Relaxed structures from a DFT study of these cases:
- Ni in place of one Pd atom in the top plane of the Pd(111) surface
- Ni in place of one Pd atom 2.3 Å below the Pd(111) surface
- Ni in place of one Pd atom 4.5 Å below the Pd(111) surface

They can include metastable forms, forms that only their symmetry keeps from distorting, and reference structures, such as a clean host or a free molecule. Many lattices were held, and may come from another functional. Learned potentials proposed many of the starting structures, and made any amorphous part.

A slab (1 Ni and 53 Pd atoms), relaxed in rev-vdW-DF2 with the first 18 atoms held:
54
Lattice="8.2915 0 0 -4.1457 7.1806 0 0 0 24.8" pbc="T T F"
Pd 0 1.596 5.5
Pd 2.764 1.596 5.5
Pd 5.528 1.596 5.5
Pd -1.382 3.989 5.5
Pd 1.382 3.989 5.5
Pd 4.146 3.989 5.5
Pd -2.764 6.383 5.5
Pd 0 6.383 5.5
Pd 2.764 6.383 5.5
Pd 1.382 0.798 7.757
Pd 4.146 0.798 7.757
Pd 6.91 0.798 7.757
Pd 0 3.191 7.757
Pd 2.764 3.191 7.757
Pd 5.528 3.191 7.757
Pd -1.382 5.585 7.757
Pd 1.382 5.585 7.757
Pd 4.146 5.585 7.757
Pd 8.29 0 10.003
Pd -1.383 2.394 10.003
Pd 1.381 2.394 10.002
Pd 4.145 2.393 10.002
Pd -2.764 4.787 10.003
Pd -0.001 4.787 10.004
Pd 2.762 4.787 10.002
Pd -1.383 7.18 10.003
Pd 1.38 7.18 10.002
Pd -0.001 1.597 12.255
Pd 2.763 1.596 12.253
Pd 5.527 1.596 12.253
Pd -1.383 3.989 12.26
Pd 1.382 3.989 12.259
Pd 4.145 3.989 12.253
Pd -2.764 6.382 12.255
Pd -0.001 6.384 12.259
Pd 2.762 6.383 12.255
Pd 1.382 0.8 14.498
Pd 4.146 0.805 14.506
Pd 6.91 0.8 14.498
Pd 0 3.193 14.509
Pd 2.769 3.191 14.506
Pd 5.523 3.19 14.506
Pd -1.382 5.587 14.509
Pd 1.383 5.587 14.509
Pd 4.146 5.587 14.498
Ni 4.148 2.397 16.567
Pd 0.002 0.004 16.752
Pd 2.781 0.033 16.757
Pd 5.513 0.033 16.756
Pd 1.416 2.396 16.757
Pd 6.878 2.396 16.757
Pd 0.002 4.791 16.766
Pd 2.783 4.763 16.756
Pd 5.511 4.763 16.757

A slab (1 Ni and 53 Pd atoms), relaxed in rev-vdW-DF2 with the first 18 atoms held:
54
Lattice="8.2915 0 0 -4.1457 7.1806 0 0 0 24.8" pbc="T T F"
Pd 0 1.596 5.5
Pd 2.764 1.596 5.5
Pd 5.528 1.596 5.5
Pd -1.382 3.989 5.5
Pd 1.382 3.989 5.5
Pd 4.146 3.989 5.5
Pd -2.764 6.383 5.5
Pd 0 6.383 5.5
Pd 2.764 6.383 5.5
Pd 1.382 0.798 7.757
Pd 4.146 0.798 7.757
Pd 6.91 0.798 7.757
Pd 0 3.191 7.757
Pd 2.764 3.191 7.757
Pd 5.528 3.191 7.757
Pd -1.382 5.585 7.757
Pd 1.382 5.585 7.757
Pd 4.146 5.585 7.757
Pd 0 0.002 9.996
Pd 2.766 0.001 10.005
Pd 5.526 0.001 10.005
Pd 1.384 2.393 10.006
Pd 4.146 2.391 10.005
Pd 6.908 2.393 10.006
Pd -2.762 4.786 9.996
Pd 0 4.789 10.006
Pd 2.763 4.787 9.996
Pd 4.146 3.991 12.239
Pd -2.764 6.383 12.24
Pd 2.765 6.383 12.24
Pd 0 1.595 12.253
Pd 2.781 1.587 12.272
Pd 5.512 1.587 12.272
Pd -1.382 3.991 12.253
Pd 1.384 3.991 12.253
Pd 0.001 6.403 12.272
Pd 1.41 0.8 14.479
Ni 4.147 0.8 14.47
Pd 6.882 0.801 14.48
Pd 0.001 3.193 14.492
Pd 2.777 3.168 14.479
Pd 5.516 3.169 14.479
Pd -1.366 5.609 14.479
Pd 1.367 5.61 14.48
Pd 4.146 5.586 14.472
Pd 0.001 0.002 16.723
Pd 2.786 0.013 16.688
Pd 5.509 0.013 16.69
Pd -1.378 2.396 16.747
Pd 1.38 2.396 16.747
Pd 4.148 2.371 16.688
Pd -2.761 4.787 16.722
Pd 0.001 4.786 16.747
Pd 2.763 4.787 16.723

A slab (1 Ni and 53 Pd atoms), relaxed in rev-vdW-DF2 with the first 18 atoms held:
54
Lattice="8.2915 0 0 -4.1457 7.1806 0 0 0 24.8" pbc="T T F"
Pd 0 1.596 5.5
Pd 2.764 1.596 5.5
Pd 5.528 1.596 5.5
Pd -1.382 3.989 5.5
Pd 1.382 3.989 5.5
Pd 4.146 3.989 5.5
Pd -2.764 6.383 5.5
Pd 0 6.383 5.5
Pd 2.764 6.383 5.5
Pd 1.382 0.798 7.757
Pd 4.146 0.798 7.757
Pd 6.91 0.798 7.757
Pd 0 3.191 7.757
Pd 2.764 3.191 7.757
Pd 5.528 3.191 7.757
Pd -1.382 5.585 7.757
Pd 1.382 5.585 7.757
Pd 4.146 5.585 7.757
Pd 1.383 2.394 10.001
Pd 4.145 2.393 9.989
Pd 6.908 2.394 10.001
Pd -2.764 4.787 9.989
Pd 0 4.806 10.018
Pd 2.763 4.787 9.989
Pd -1.366 7.171 10.018
Pd 1.365 7.171 10.018
Pd 4.145 7.179 10.001
Pd 0 1.596 12.241
Pd 2.777 1.571 12.232
Pd 5.514 1.571 12.232
Pd -1.368 4.013 12.232
Pd 1.368 4.013 12.232
Pd 4.146 3.989 12.225
Pd -2.736 6.384 12.232
Ni 0 6.382 12.234
Pd 2.736 6.384 12.232
Pd 4.145 0.779 14.436
Pd -1.365 5.596 14.436
Pd 1.364 5.596 14.436
Pd 1.38 0.8 14.475
Pd 6.91 0.8 14.475
Pd 0 3.191 14.475
Pd 2.761 3.191 14.459
Pd 5.53 3.191 14.459
Pd 4.145 5.589 14.458
Pd 0 0 16.731
Pd 2.766 0 16.715
Pd 5.525 0 16.715
Pd -1.383 2.395 16.732
Pd 1.383 2.395 16.732
Pd 4.145 2.393 16.712
Pd -2.763 4.789 16.712
Pd 0 4.791 16.715
Pd 2.762 4.789 16.712
